Relaxed crystal structures

Ce3Si6N11 (P4bm), relaxed in r2SCAN:
{"group": "P4bm", "cell": {"a": 10.133, "c": 4.853}, "sites": [["Ce", "2a", 0, 0, 0], ["Ce", "4c", 0.6805, 0.1805, 0.0052], ["Si", "8d", 0.2093, 0.0787, 0.5357], ["Si", "4c", 0.1173, 0.6173, 0.0469], ["N", "8d", 0.2312, 0.0749, 0.1832], ["N", "8d", 0.0797, 0.1785, 0.6457], ["N", "4c", 0.1535, 0.6535, 0.7], ["N", "2b", 0.5, 0, 0.0718]]}

WSi2N4 (P-6m2), relaxed in r2SCANh:
{"group": "P-6m2", "cell": {"a": 2.89, "c": 40.805}, "sites": [["W", "1a", 0, 0, 0], ["N", "2h", "1/3", "2/3", 0.0306], ["Si", "2h", "1/3", "2/3", 0.073], ["N", "2i", "2/3", "1/3", 0.085], ["W", "2h", "1/3", "2/3", 0.25], ["N", "2i", "2/3", "1/3", 0.2194], ["N", "2i", "2/3", "1/3", 0.2805], ["Si", "2i", "2/3", "1/3", 0.177], ["Si", "2i", "2/3", "1/3", 0.323], ["N", "2g", 0, 0, 0.165], ["N", "2g", 0, 0, 0.335], ["W", "1f", "2/3", "1/3", 0.5], ["N", "2g", 0, 0, 0.4694], ["Si", "2g", 0, 0, 0.427], ["N", "2h", "1/3", "2/3", 0.415]]}

TiW7Si13N28 (R3), relaxed in r2SCAN:
{"group": "R3", "cell": {"a": 7.682, "c": 30.732}, "sites": [["W", "3a", "1/3", "2/3", 0], ["W", "9b", 0.6195, 0.5242, 0], ["W", "9b", 0.0478, 0.8096, 0.0001], ["N", "3a", 0, 0, 0.0411], ["N", "9b", 0.2858, 0.8573, 0.0409], ["N", "9b", 0.7128, 0.1416, 0.0408], ["N", "3a", 0, 0, 0.9591], ["N", "9b", 0.2856, 0.8571, 0.959], ["N", "9b", 0.714, 0.1425, 0.9591], ["Ti", "3a", 0, 0, 0.1035], ["Si", "9b", 0.2889, 0.8564, 0.0979], ["Si", "9b", 0.7076, 0.1409, 0.0978], ["Si", "3a", 0, 0, 0.9023], ["Si", "9b", 0.2856, 0.8574, 0.9022], ["Si", "9b", 0.7142, 0.1427, 0.9022], ["N", "3a", "1/3", "2/3", 0.114], ["N", "9b", 0.6256, 0.5276, 0.1139], ["N", "9b", 0.053, 0.7909, 0.1162], ["N", "3a", "1/3", "2/3", 0.8856], ["N", "9b", 0.6192, 0.5239, 0.886], ["N", "9b", 0.0477, 0.8096, 0.886]]}
